Relaxed structures from a DFT study of one CH4 molecule in amorphous SiO2 of ordinary density, built by bond switching

They can include metastable forms, forms that only their symmetry keeps from distorting, and reference structures, such as a clean host or a free molecule. Many lattices were held, and may come from another functional. Learned potentials proposed many of the starting structures, and made any amorphous part.

A cell of the film with one added CH4 (1 C, 4 H, 72 O and 36 Si atoms), relaxed in r2SCAN+rVV10:
113
Lattice="11.7756 0.2864 0.1297 0.2856 11.2206 -0.2458 0.1298 -0.2514 12.2346" pbc="T T T"
O 3.246 4.19 -0.002
Si 11.586 8.233 0.113
O 9.649 4.522 0.33
O 10.294 9.19 0.293
O 1.116 2.727 0.439
O 6.597 5.247 0.613
O 0.378 0.264 0.697
O 5.496 10.924 0.798
Si 8.886 9.694 0.929
O 3.532 1.739 0.965
Si 2.604 3.066 0.971
O 8.63 2.315 1.248
O 0.844 7.988 1.229
O 9.132 11.072 1.717
Si 4.646 0.98 1.868
O 8.317 8.651 2.02
O 5.87 1.982 2.203
Si 6.336 5.252 2.203
O 2.727 6.325 2.177
Si 0.085 0.305 2.31
Si 9.084 1.358 2.448
O 2.531 3.681 2.467
O 4.821 4.889 2.53
Si 1.389 7.157 2.489
O 6.702 6.723 2.741
O 11.587 10.394 2.741
O 10.652 1.633 2.759
O 0.249 6.054 2.856
O 7.189 4.128 2.989
Si 3.294 5.026 2.96
O 9.317 6.404 3.005
O 1.397 0.73 3.137
Si 8.079 7.473 3.086
O 3.992 0.516 3.273
Si 6.75 2.629 3.398
O 8.111 1.778 3.667
O 1.725 8.13 3.732
Si 10.692 6.708 3.803
O 10.666 8.316 4.019
Si 10.942 9.888 4.14
Si 2.639 0.514 4.155
O 9.551 10.613 4.511
O 3.154 5.167 4.55
O 7.955 8.008 4.597
O 2.857 10.305 4.664
O 5.886 2.581 4.768
Si 1.768 9.166 4.972
O 10.782 5.981 5.226
O 2.619 1.665 5.291
O 12.072 10.14 5.272
O 6.856 0.277 5.726
Si 8.619 10.892 5.812
Si 6.151 1.7 6.105
Si 3.175 5.198 6.156
Si 7.977 7.999 6.21
O 2.109 8.393 6.335
O 8.361 9.516 6.633
Si 3.24 2.106 6.724
O 1.763 5.766 6.695
O 4.259 6.277 6.683
O 6.555 7.467 6.719
O 3.391 3.719 6.761
Si 10.553 6.424 6.763
O 9.166 0.769 6.923
O 4.733 1.47 6.853
O 9.057 7.005 6.876
O 7.21 2.509 7.03
Si 1.414 7.252 7.246
O 11.572 7.594 7.258
O 10.768 5.102 7.625
Si 5.554 6.575 7.598
Si 8.451 1.871 7.865
H 11.663 11.04 7.945
O 2.286 1.609 7.952
O 6.066 5.07 7.988
O 9.369 3.063 8.401
H 10.531 9.817 8.563
O 1.988 7.461 8.723
Si 10.566 4.06 8.817
C 11.25 10.587 8.848
O 5.291 7.457 8.936
O 11.879 3.147 8.98
O 7.834 1.034 9.113
Si 1.509 2.19 9.259
H 12.048 10.144 9.443
Si 5.918 4.425 9.468
H 10.456 0.131 9.686
O 6.022 2.827 9.689
O 2.442 3.347 9.864
O 4.497 4.926 10.063
O 10.252 4.949 10.134
Si 7.11 1.797 10.338
O 7.116 5.116 10.283
Si 2.151 7.364 10.318
O 1.237 1.076 10.437
Si 5.133 8.039 10.438
O 5.685 9.555 10.595
Si 3.102 4.503 10.747
O 2.152 5.807 10.784
O 3.551 8.031 10.79
O 0.862 8.112 10.953
O 8.247 2.666 11.08
O 6.426 0.713 11.297
O 6.014 7.172 11.504
Si 9.979 5.559 11.613
Si 7.105 5.987 11.627
O 10.733 1.969 11.706
O 8.645 6.498 11.738
Si 6.495 10.453 11.672
Si 0.494 1.273 11.88
O 7.908 9.726 12.014
O 11.203 6.46 12.124
Si 9.398 2.749 12.195

A cell of the film with one added CH4 (1 C, 4 H, 72 O and 36 Si atoms), relaxed in r2SCAN+rVV10:
113
Lattice="11.7756 0.2864 0.1297 0.2856 11.2206 -0.2458 0.1298 -0.2514 12.2346" pbc="T T T"
O 3.242 4.205 0.008
Si 11.578 8.218 0.122
O 10.288 9.18 0.297
O 1.127 2.709 0.408
O 9.634 4.498 0.383
O 6.55 5.243 0.607
O 0.384 0.249 0.673
O 5.503 10.922 0.785
Si 8.875 9.673 0.931
O 3.548 1.744 0.953
Si 2.605 3.06 0.961
O 8.605 2.254 1.217
O 0.842 7.979 1.233
O 9.114 11.035 1.748
Si 4.656 0.976 1.857
O 8.301 8.615 2.004
O 5.878 1.971 2.208
Si 6.318 5.241 2.202
O 2.712 6.305 2.174
Si 0.094 0.296 2.287
Si 9.079 1.332 2.436
O 2.515 3.663 2.463
Si 1.379 7.143 2.494
O 4.81 4.868 2.559
O 10.651 1.621 2.707
O 6.688 6.707 2.749
O 11.595 10.395 2.738
O 0.235 6.047 2.874
O 7.197 4.121 2.963
Si 3.276 5.008 2.964
O 9.304 6.39 3.043
O 1.408 0.727 3.114
Si 8.065 7.459 3.094
O 3.999 0.497 3.252
Si 6.763 2.628 3.394
O 8.128 1.782 3.661
O 1.722 8.114 3.735
Si 10.683 6.715 3.826
O 10.653 8.326 4.004
Si 2.65 0.505 4.135
Si 10.943 9.895 4.136
H 0.17 2.918 4.362
O 9.56 10.626 4.521
O 3.113 5.159 4.551
O 7.933 8.021 4.595
O 2.858 10.296 4.643
O 5.908 2.602 4.771
Si 1.77 9.162 4.966
O 2.667 1.65 5.274
O 10.785 6.022 5.265
O 12.076 10.136 5.268
C 11.462 2.927 5.428
H 10.41 3.22 5.388
H 11.534 1.848 5.582
O 6.874 0.306 5.732
Si 8.627 10.903 5.822
Si 6.176 1.73 6.114
H 0.176 3.162 6.122
Si 3.143 5.201 6.156
Si 7.951 8.015 6.208
O 2.119 8.4 6.333
O 8.336 9.53 6.632
Si 3.249 2.107 6.716
O 1.736 5.78 6.7
O 4.238 6.273 6.677
O 6.529 7.474 6.712
O 3.357 3.723 6.761
Si 10.54 6.476 6.797
O 4.758 1.512 6.868
O 9.037 7.037 6.887
O 9.19 0.752 6.952
O 7.251 2.528 7.03
Si 1.408 7.273 7.249
O 11.565 7.649 7.275
Si 5.532 6.577 7.592
O 10.745 5.184 7.701
O 2.285 1.599 7.933
Si 8.483 1.878 7.872
O 6.053 5.075 7.982
O 9.412 3.064 8.403
O 1.993 7.478 8.722
Si 10.578 4.085 8.845
O 5.269 7.456 8.932
O 11.92 3.207 8.978
O 7.857 1.049 9.119
Si 1.522 2.188 9.246
Si 5.917 4.43 9.464
O 6.025 2.831 9.68
O 2.491 3.298 9.88
O 4.502 4.93 10.072
O 10.245 4.914 10.193
Si 7.113 1.806 10.335
O 7.115 5.125 10.276
Si 2.14 7.353 10.316
O 1.201 1.056 10.398
Si 5.12 8.036 10.436
O 5.675 9.553 10.587
Si 3.107 4.493 10.746
O 2.138 5.785 10.75
O 3.539 8.014 10.803
O 0.841 8.087 10.949
O 8.238 2.688 11.081
O 6.431 0.709 11.283
O 6.014 7.178 11.499
Si 7.091 5.982 11.63
O 10.727 1.965 11.697
Si 9.969 5.536 11.663
Si 6.498 10.45 11.658
O 8.634 6.475 11.775
Si 0.487 1.26 11.857
O 7.91 9.721 12.006
Si 9.389 2.734 12.199
O 11.192 6.442 12.165

A cell of the film with one added CH4 (1 C, 4 H, 72 O and 36 Si atoms), relaxed in r2SCAN+rVV10:
113
Lattice="11.7756 0.2864 0.1297 0.2856 11.2206 -0.2458 0.1298 -0.2514 12.2346" pbc="T T T"
O 3.248 4.205 -0.002
Si 11.591 8.235 0.125
O 9.657 4.525 0.326
O 10.296 9.179 0.335
O 1.128 2.72 0.417
O 6.595 5.259 0.616
O 0.376 0.264 0.691
O 5.501 10.928 0.794
Si 8.884 9.697 0.945
O 3.547 1.747 0.954
Si 2.61 3.068 0.96
O 8.637 2.317 1.244
O 0.851 7.983 1.238
O 9.136 11.078 1.727
Si 4.656 0.986 1.863
O 8.291 8.666 2.034
O 5.884 1.983 2.198
Si 6.335 5.255 2.206
O 2.73 6.317 2.18
Si 0.093 0.312 2.307
Si 9.092 1.365 2.449
O 2.531 3.674 2.461
O 4.823 4.878 2.534
Si 1.394 7.149 2.497
O 11.602 10.403 2.747
O 10.66 1.641 2.756
O 6.695 6.724 2.753
O 0.252 6.047 2.865
O 7.197 4.134 2.985
Si 3.295 5.016 2.96
O 9.319 6.415 2.981
O 1.408 0.744 3.126
Si 8.075 7.475 3.089
O 4 0.527 3.268
Si 6.759 2.636 3.395
O 8.122 1.788 3.668
O 1.734 8.12 3.739
Si 10.687 6.713 3.795
O 10.673 8.321 4.006
Si 2.647 0.521 4.148
Si 10.953 9.891 4.142
O 9.565 10.619 4.517
O 3.151 5.155 4.55
O 7.971 7.993 4.605
O 2.861 10.308 4.649
O 5.89 2.588 4.762
Si 1.78 9.165 4.972
O 10.752 5.986 5.219
O 2.627 1.666 5.291
O 12.081 10.132 5.279
O 6.87 0.29 5.721
Si 8.629 10.899 5.814
Si 6.16 1.71 6.099
Si 3.18 5.198 6.156
Si 7.981 8.002 6.217
O 2.133 8.399 6.336
O 8.353 9.524 6.627
Si 3.248 2.108 6.723
O 1.773 5.771 6.699
O 4.268 6.277 6.674
O 6.557 7.472 6.72
O 4.743 1.476 6.85
O 3.396 3.721 6.764
Si 10.554 6.436 6.759
O 9.178 0.766 6.939
O 9.062 7.019 6.9
O 7.223 2.521 7.018
Si 1.422 7.26 7.239
O 11.583 7.609 7.223
O 10.787 5.121 7.625
Si 5.557 6.577 7.596
Si 8.459 1.884 7.861
O 2.294 1.612 7.952
O 6.07 5.073 7.988
O 9.377 3.079 8.39
H 10.792 10.175 8.513
O 1.968 7.478 8.726
Si 10.574 4.074 8.811
O 5.289 7.459 8.933
O 11.885 3.155 8.973
O 7.834 1.056 9.108
H 9.166 9.951 9.194
Si 1.51 2.19 9.256
C 10.23 9.821 9.38
Si 5.914 4.43 9.468
H 10.454 8.766 9.542
O 6.017 2.833 9.693
O 2.437 3.342 9.879
O 4.49 4.931 10.054
O 10.254 4.957 10.13
Si 7.111 1.808 10.339
O 7.11 5.121 10.285
Si 2.147 7.381 10.319
H 10.52 10.392 10.265
O 1.22 1.06 10.416
Si 5.134 8.046 10.434
O 5.696 9.559 10.59
Si 3.097 4.512 10.746
O 2.152 5.82 10.777
O 3.55 8.047 10.782
O 0.867 8.13 10.969
O 8.246 2.679 11.081
O 6.437 0.714 11.294
O 6.012 7.178 11.502
Si 9.982 5.565 11.611
Si 7.105 5.995 11.627
O 10.733 1.967 11.698
O 8.646 6.503 11.737
Si 6.503 10.456 11.671
Si 0.493 1.268 11.868
O 7.914 9.73 12.021
O 11.208 6.465 12.118
Si 9.402 2.753 12.191

A cell of the film with one added CH4 (1 C, 4 H, 72 O and 36 Si atoms), relaxed in r2SCAN+rVV10:
113
Lattice="11.7756 0.2864 0.1297 0.2856 11.2206 -0.2458 0.1298 -0.2514 12.2346" pbc="T T T"
O 3.248 4.216 0.021
Si 11.593 8.242 0.091
O 9.664 4.517 0.319
O 10.306 9.205 0.278
O 1.131 2.722 0.419
O 6.605 5.195 0.589
O 0.383 0.266 0.691
O 5.504 10.929 0.808
Si 8.9 9.702 0.925
O 3.546 1.754 0.973
Si 2.608 3.075 0.976
O 8.63 2.315 1.241
O 0.86 8.002 1.2
O 9.14 11.077 1.72
Si 4.656 0.987 1.875
O 8.336 8.653 2.012
O 5.879 1.985 2.221
Si 6.338 5.243 2.179
O 2.725 6.333 2.171
Si 0.09 0.315 2.305
Si 9.091 1.365 2.444
O 2.525 3.69 2.474
O 4.822 4.888 2.512
Si 1.385 7.166 2.467
O 10.659 1.647 2.748
O 6.702 6.727 2.68
O 11.585 10.407 2.737
O 0.235 6.07 2.825
O 7.199 4.141 2.984
Si 3.299 5.036 2.954
O 9.307 6.4 3.01
O 1.4 0.751 3.132
Si 8.072 7.472 3.067
O 3.996 0.514 3.273
Si 6.768 2.644 3.403
O 8.128 1.79 3.667
O 1.703 8.137 3.713
Si 10.688 6.72 3.791
O 10.644 8.328 4
Si 2.641 0.518 4.149
Si 10.922 9.9 4.129
O 3.183 5.197 4.545
O 9.531 10.619 4.509
O 7.911 8.004 4.575
O 2.833 10.303 4.639
O 5.92 2.622 4.782
Si 1.74 9.171 4.954
O 10.807 6.001 5.216
O 2.649 1.658 5.295
O 12.049 10.148 5.264
O 6.862 0.312 5.745
Si 8.61 10.886 5.821
Si 6.187 1.751 6.124
Si 3.156 5.223 6.151
Si 7.947 7.987 6.188
O 2.065 8.393 6.314
H 4.774 10.062 6.403
O 8.321 9.503 6.617
Si 3.252 2.134 6.724
O 1.727 5.779 6.654
O 4.226 6.291 6.729
O 6.537 7.433 6.707
O 3.348 3.746 6.756
Si 10.537 6.424 6.753
O 9.039 6.996 6.838
O 4.769 1.574 6.878
O 9.187 0.72 6.961
O 7.278 2.526 7.04
Si 1.385 7.254 7.233
O 11.54 7.592 7.29
C 4.527 9.983 7.462
O 10.728 5.089 7.6
Si 5.555 6.545 7.609
H 4.141 8.988 7.663
H 3.753 10.705 7.718
O 2.294 1.623 7.945
Si 8.488 1.846 7.887
O 6.049 5.025 7.968
H 5.419 10.176 8.061
O 9.429 3.01 8.44
O 1.997 7.454 8.698
Si 10.582 4.069 8.818
O 11.931 3.212 8.987
O 5.367 7.381 8.986
O 7.837 1.018 9.124
Si 1.53 2.197 9.262
Si 5.921 4.413 9.464
O 6.023 2.817 9.691
O 2.495 3.305 9.899
O 4.512 4.922 10.08
O 10.254 4.967 10.124
Si 7.108 1.787 10.342
O 7.122 5.123 10.259
Si 2.151 7.353 10.293
O 1.214 1.062 10.412
Si 5.149 8.005 10.461
O 5.691 9.525 10.621
Si 3.115 4.5 10.758
O 2.146 5.792 10.753
O 3.556 8.005 10.769
O 0.859 8.109 10.918
O 8.242 2.663 11.081
O 6.415 0.703 11.294
Si 9.985 5.561 11.61
Si 7.108 5.964 11.625
O 6.01 7.148 11.55
O 10.734 1.962 11.698
O 8.643 6.487 11.744
Si 6.497 10.446 11.68
Si 0.496 1.27 11.868
O 7.919 9.735 12.015
O 11.203 6.47 12.121
Si 9.4 2.746 12.188

A cell of the film with one added CH4 (1 C, 4 H, 72 O and 36 Si atoms), relaxed in r2SCAN+rVV10:
113
Lattice="11.7756 0.2864 0.1297 0.2856 11.2206 -0.2458 0.1298 -0.2514 12.2346" pbc="T T T"
O 3.28 4.201 0.027
Si 9.186 3.03 0.053
Si 11.605 8.239 0.14
O 10.34 9.236 0.316
O 1.174 2.695 0.395
O 9.591 4.553 0.381
O 6.662 5.129 0.639
O 0.296 0.305 0.72
O 5.543 10.918 0.861
Si 2.63 3.073 0.994
Si 8.931 9.739 0.959
O 3.606 1.786 1.059
O 0.879 8.018 1.242
O 8.602 2.371 1.377
O 9.153 11.11 1.772
Si 4.697 0.974 1.94
O 8.346 8.671 2.015
Si 6.346 5.23 2.219
O 2.733 6.348 2.226
Si 0.075 0.325 2.343
O 5.917 1.961 2.318
Si 9.092 1.389 2.542
O 2.495 3.713 2.476
O 4.817 4.882 2.511
Si 1.39 7.178 2.513
O 6.699 6.734 2.672
O 10.662 1.662 2.844
O 11.582 10.414 2.782
O 0.23 6.087 2.853
Si 3.3 5.031 2.977
O 9.297 6.42 3.031
O 1.421 0.723 3.135
O 7.18 4.157 3.09
Si 8.061 7.493 3.068
O 4.014 0.476 3.317
Si 6.775 2.65 3.505
O 8.141 1.804 3.781
Si 10.678 6.73 3.814
O 1.7 8.141 3.767
O 10.637 8.335 4.046
Si 2.649 0.502 4.174
Si 10.925 9.905 4.176
O 3.204 5.145 4.574
O 7.878 8.049 4.565
O 9.537 10.63 4.557
O 2.838 10.306 4.703
O 5.91 2.633 4.875
Si 1.745 9.174 5.009
O 10.792 5.995 5.231
O 2.651 1.662 5.3
O 12.051 10.149 5.314
O 6.856 0.316 5.786
Si 8.604 10.897 5.861
Si 6.169 1.735 6.202
Si 3.148 5.183 6.179
Si 7.907 8.012 6.177
O 2.08 8.393 6.368
O 1.714 5.76 6.649
O 8.285 9.515 6.642
O 6.501 7.432 6.681
Si 3.228 2.095 6.752
O 3.334 3.711 6.807
O 4.211 6.252 6.763
Si 10.501 6.447 6.755
O 9.013 7.037 6.814
O 4.738 1.506 6.929
O 9.181 0.717 7.017
O 7.257 2.498 7.136
Si 1.381 7.231 7.248
O 11.537 7.585 7.292
O 10.595 5.126 7.628
Si 5.552 6.535 7.613
O 2.243 1.567 7.944
Si 8.493 1.832 7.964
O 6.075 5.027 7.984
O 9.454 2.98 8.527
O 1.982 7.402 8.719
O 0.222 3.083 8.765
Si 10.571 4.101 8.844
O 5.375 7.404 8.971
O 7.863 1.004 9.208
Si 1.479 2.203 9.236
Si 5.916 4.381 9.465
O 6 2.783 9.694
O 2.55 3.17 9.939
O 4.492 4.894 10.048
H 3.619 10.367 10.012
O 10.283 4.958 10.187
O 0.949 1.133 10.348
O 7.12 5.055 10.29
Si 2.141 7.244 10.307
Si 7.065 1.761 10.39
Si 5.163 7.911 10.492
Si 3.117 4.427 10.748
O 2.082 5.669 10.714
O 5.751 9.408 10.696
O 3.577 7.806 10.8
H 2.093 10.284 10.899
O 0.877 8.032 10.951
C 3.136 10.571 10.966
O 8.145 2.639 11.202
O 6.33 0.658 11.287
H 2.961 0.408 11.426
O 5.99 7.037 11.584
Si 9.976 5.571 11.656
Si 7.119 5.894 11.656
O 8.628 6.492 11.737
Si 6.506 10.411 11.716
O 10.651 2.018 11.799
H 3.6 10.003 11.765
Si 0.414 1.305 11.883
O 7.968 9.783 12.036
O 11.18 6.474 12.207

A cell of the film with one added CH4 (1 C, 4 H, 72 O and 36 Si atoms), relaxed in r2SCAN+rVV10:
113
Lattice="11.7756 0.2864 0.1297 0.2856 11.2206 -0.2458 0.1298 -0.2514 12.2346" pbc="T T T"
Si 11.506 8.319 -0.035
O 10.212 9.274 0.147
O 9.572 4.597 0.215
O 1.028 2.816 0.281
O 6.493 5.324 0.476
O 0.293 0.35 0.555
O 5.406 11.044 0.639
O 3.448 1.847 0.791
Si 2.512 3.167 0.818
Si 8.803 9.761 0.795
O 8.54 2.372 1.098
O 0.774 8.077 1.075
H 4.846 8.163 1.532
O 9.047 11.134 1.591
Si 4.555 1.096 1.709
O 8.254 8.703 1.88
O 5.786 2.084 2.047
O 2.632 6.391 2.027
Si 6.262 5.317 2.072
H 3.672 9.333 2.167
Si 11.774 0.679 2.298
Si 8.995 1.425 2.306
O 2.452 3.757 2.325
Si 1.309 7.243 2.338
O 4.744 4.977 2.417
C 4.561 8.748 2.405
O 10.56 1.713 2.615
O 6.666 6.764 2.625
O 11.513 10.479 2.604
H 5.371 9.424 2.677
O 7.121 4.192 2.845
Si 3.208 5.104 2.823
O 11.944 6.428 2.835
O 9.254 6.469 2.91
O 1.306 0.838 2.992
Si 8.022 7.541 2.967
O 3.897 0.665 3.122
H 4.352 8.08 3.241
Si 6.668 2.701 3.256
O 8.021 1.84 3.524
O 1.625 8.211 3.59
Si 10.634 6.794 3.685
O 10.586 8.403 3.89
Si 2.55 0.628 4.008
Si 10.867 9.976 4.006
O 3.053 5.254 4.412
O 9.479 10.704 4.378
O 7.872 8.109 4.464
O 2.771 10.409 4.5
O 5.805 2.655 4.626
Si 1.694 9.261 4.819
O 10.762 6.078 5.11
O 11.998 10.229 5.137
O 2.531 1.765 5.157
O 6.787 0.36 5.601
Si 8.553 10.98 5.684
Si 6.075 1.783 5.968
Si 3.1 5.291 6.018
Si 7.91 8.092 6.077
O 2.057 8.49 6.178
O 4.199 6.366 6.523
O 8.297 9.606 6.506
Si 3.162 2.199 6.587
O 3.315 3.813 6.626
O 1.699 5.87 6.575
Si 10.504 6.534 6.639
O 6.494 7.559 6.6
O 4.653 1.559 6.712
O 9 7.097 6.725
O 9.107 0.855 6.796
O 7.137 2.594 6.888
Si 1.357 7.365 7.105
O 11.513 7.715 7.13
O 10.717 5.226 7.521
Si 5.479 6.663 7.459
Si 8.386 1.968 7.721
O 2.209 1.699 7.815
O 5.987 5.157 7.848
O 9.296 3.175 8.239
O 1.937 7.596 8.576
Si 10.492 4.159 8.686
O 11.8 3.235 8.841
O 5.198 7.538 8.799
O 7.785 1.134 8.976
Si 1.426 2.271 9.121
Si 5.835 4.508 9.326
O 5.947 2.909 9.539
O 2.358 3.418 9.744
O 4.412 5.004 9.917
O 10.166 5.019 10.017
O 7.029 5.2 10.144
Si 7.041 1.889 10.194
Si 2.069 7.467 10.171
O 1.134 1.144 10.283
Si 5.049 8.123 10.302
O 5.604 9.638 10.455
Si 3.012 4.597 10.601
O 2.061 5.901 10.606
O 3.469 8.116 10.669
O 0.767 8.202 10.796
O 8.162 2.771 10.945
O 6.365 0.792 11.141
O 5.934 7.254 11.364
Si 9.898 5.634 11.494
Si 7.017 6.063 11.494
Si 6.415 10.542 11.528
O 10.644 2.047 11.559
O 8.559 6.567 11.618
Si 0.405 1.354 11.733
O 7.815 9.799 11.89
O 11.12 6.544 11.992
Si 9.314 2.829 12.06
O 3.276 4.059 12.098

A cell of the film with one added CH4 (1 C, 4 H, 72 O and 36 Si atoms), relaxed in r2SCAN+rVV10:
113
Lattice="11.4902 0.0023 0.0494 0.0017 11.7105 0.0344 0.0495 0.0341 11.5699" pbc="T T T"
O 4.953 4.179 0.237
O 2.568 5.831 0.204
Si 6.044 7.629 0.237
O 0.751 7.674 0.243
Si 1.249 2.074 0.352
Si 4.314 2.687 0.387
O 2.727 2.698 0.633
O 1.3 0.519 0.826
Si 8.13 4.205 1.146
O 5.085 6.691 1.133
O 0.186 2.991 1.174
Si 1.551 6.609 1.204
O 7.074 8.41 1.168
Si 6.782 1.527 1.454
Si 5.329 5.147 1.495
O 5.219 2.018 1.592
O 7.914 2.67 1.563
O 9.61 4.685 1.557
O 6.918 5.03 1.856
O 0.585 5.514 1.908
Si 11.078 4.243 2.082
O 9.268 9.266 2.064
O 2.402 7.457 2.314
Si 1.241 11.526 2.309
Si 7.814 8.727 2.541
O 2.16 10.182 2.468
O 11.187 11.068 2.595
O 7.126 0.55 2.665
O 4.345 4.694 2.668
O 0.179 8.485 2.806
Si 10.546 9.622 2.961
Si 1.755 8.722 3.097
O 1.711 0.968 3.296
O 7.061 9.831 3.435
O 7.879 7.429 3.502
O 10.874 3.807 3.637
Si 7.152 11.331 4.01
O 3.4 2.796 4.237
Si 4.185 4.201 4.184
O 10.096 9.625 4.503
Si 2.442 1.56 4.601
O 8.348 3.766 4.562
O 1.984 8.749 4.692
O 5.672 4.034 4.789
Si 9.922 3.616 4.94
O 3.302 5.35 4.882
O 5.839 11.59 4.904
O 8.492 11.586 4.907
O 9.824 6.888 5.088
Si 8.222 7.167 5.057
O 3.286 0.37 5.271
Si 7.107 4.325 5.459
Si 9.814 10.834 5.517
O 1.299 2.055 5.631
O 10.127 2.191 5.639
O 7.352 5.918 5.612
O 0.881 6.236 5.669
O 4.18 9.615 5.67
O 11.186 11.666 5.718
Si 4.541 11.2 5.763
O 7.84 8.409 6.023
O 10.359 4.622 6.132
Si 2.408 5.892 6.101
Si 10.817 6.164 6.139
Si 2.821 8.82 6.079
Si 11.407 1.451 6.264
O 3.078 7.297 6.586
O 7.12 3.585 6.899
O 9.566 10.178 6.965
O 2.398 4.721 7.21
Si 8.274 9.284 7.317
O 2.046 9.606 7.28
O 4.804 11.484 7.336
O 10.579 6.823 7.594
O 7.149 10.373 7.644
O 4.628 3.353 7.698
O 11.446 1.53 7.885
Si 6.172 3.377 8.19
Si 3.132 3.68 8.211
O 2.408 2.252 8.308
Si 5.707 10.556 8.303
O 5.123 9.049 8.48
O 8.61 8.341 8.572
Si 9.529 7.032 8.807
Si 1.178 1.392 8.906
O 8.568 5.756 8.937
Si 1.755 9.944 8.851
O 6.636 2.022 8.969
O 1.541 11.528 9.04
O 6.264 4.644 9.185
O 0.51 9.074 9.434
O 3.089 4.439 9.645
O 1.388 6.543 9.559
O 3.948 6.952 9.679
O 5.78 11.322 9.712
Si 4.282 8.535 9.763
O 2.974 9.472 9.814
H 9.685 11.724 9.782
Si 7.416 5.398 10.01
Si 6.032 1.117 10.18
Si 2.779 5.933 10.159
O 10.362 7.197 10.177
Si 0.409 7.663 10.239
O 0.855 2.037 10.36
O 4.64 1.849 10.614
O 6.871 6.749 10.713
C 9.816 11.388 10.814
H 10.804 10.941 10.93
O 8.036 4.403 11.116
O 5.167 8.766 11.089
H 9.052 10.647 11.058
H 9.717 0.531 11.454
O 6.956 0.978 11.507

A cell of the film with one added CH4 (1 C, 4 H, 72 O and 36 Si atoms), relaxed in r2SCAN+rVV10:
113
Lattice="11.4902 0.0023 0.0494 0.0017 11.7105 0.0344 0.0495 0.0341 11.5699" pbc="T T T"
O 4.933 4.18 0.216
O 2.569 5.861 0.209
Si 6.085 7.599 0.199
O 0.727 7.678 0.263
Si 1.255 2.069 0.368
Si 4.335 2.674 0.393
O 2.749 2.652 0.661
H 3.903 10.858 0.684
O 1.247 0.514 0.845
H 5.639 10.739 1.05
Si 8.16 4.196 1.137
O 5.098 6.682 1.089
O 0.206 3.012 1.176
Si 1.548 6.627 1.218
O 7.072 8.396 1.161
Si 6.835 1.529 1.445
Si 5.334 5.141 1.471
C 4.637 10.666 1.469
O 5.285 2.056 1.59
O 7.977 2.66 1.563
O 9.626 4.708 1.562
O 6.924 5.008 1.821
H 4.488 9.655 1.846
O 0.601 5.522 1.933
Si 11.09 4.253 2.094
O 9.253 9.253 2.057
O 2.385 7.487 2.33
H 4.503 11.377 2.286
Si 1.171 11.542 2.338
Si 7.801 8.716 2.538
O 2.066 10.197 2.536
O 11.118 11.079 2.612
O 7.179 0.556 2.663
O 4.356 4.711 2.658
O 0.136 8.47 2.833
Si 10.51 9.618 2.974
Si 1.705 8.723 3.138
O 1.648 0.998 3.307
O 7.068 9.829 3.438
O 7.862 7.416 3.497
O 10.876 3.802 3.644
Si 7.158 11.332 4.004
O 3.374 2.81 4.213
Si 4.183 4.205 4.169
O 10.06 9.62 4.515
Si 2.42 1.576 4.595
O 8.349 3.754 4.561
O 1.942 8.741 4.73
O 5.666 4.018 4.778
Si 9.923 3.61 4.947
O 3.308 5.354 4.88
O 5.826 11.595 4.87
O 8.476 11.587 4.934
O 9.815 6.881 5.084
Si 8.211 7.154 5.051
O 3.279 0.38 5.235
Si 7.101 4.309 5.45
Si 9.798 10.829 5.535
O 7.344 5.903 5.605
O 1.297 2.053 5.656
O 10.13 2.192 5.658
O 0.882 6.228 5.657
O 4.155 9.627 5.655
Si 4.53 11.21 5.736
O 11.172 11.658 5.735
O 7.823 8.396 6.014
O 10.355 4.624 6.136
Si 2.409 5.893 6.097
Si 10.818 6.165 6.131
Si 2.811 8.823 6.096
Si 11.405 1.442 6.284
O 3.078 7.296 6.588
O 7.112 3.566 6.889
O 9.553 10.157 6.977
O 2.396 4.726 7.21
Si 8.257 9.262 7.312
O 2.053 9.601 7.314
O 4.807 11.506 7.306
O 10.594 6.836 7.584
O 7.136 10.355 7.64
O 4.625 3.367 7.713
O 11.454 1.506 7.905
Si 6.173 3.366 8.186
Si 3.125 3.687 8.217
O 2.412 2.253 8.307
Si 5.688 10.561 8.278
O 5.068 9.062 8.417
O 8.584 8.306 8.56
Si 9.537 7.02 8.795
Si 1.195 1.388 8.92
O 8.613 5.715 8.919
Si 1.763 9.942 8.885
O 6.632 2.005 8.957
O 1.576 11.529 9.071
O 6.295 4.627 9.186
O 0.5 9.101 9.47
O 1.381 6.566 9.571
O 3.948 6.928 9.644
O 3.054 4.437 9.656
Si 4.289 8.509 9.72
O 5.772 11.312 9.698
O 2.977 9.44 9.847
Si 7.467 5.358 9.999
Si 6.046 1.102 10.178
Si 2.767 5.939 10.162
O 10.354 7.207 10.172
Si 0.397 7.679 10.256
O 0.873 2.037 10.372
O 4.657 1.827 10.628
O 6.946 6.708 10.717
O 5.246 8.719 10.992
O 8.081 4.357 11.101
O 7 0.981 11.49
